Relaxed structures from a DFT study of a free-standing 1.39 nm thick (0001) film of Co (P63/mmc); 7 atomic layers

They can include metastable forms, forms that only their symmetry keeps from distorting, and reference structures, such as a clean host or a free molecule. Many lattices were held, and may come from another functional.

A film (7 Co atoms, net moment 11.3 μB), relaxed in PBEsol:
7
Lattice="2.454 0 0 1.227 2.1252 0 0 0 26.9" pbc="T T F"
Co 1.227 0.708 7.549
Co 2.454 1.417 9.473
Co 1.227 0.708 11.48
Co 2.454 1.417 13.45
Co 1.227 0.708 15.42
Co 2.454 1.417 17.427
Co 1.227 0.708 19.351
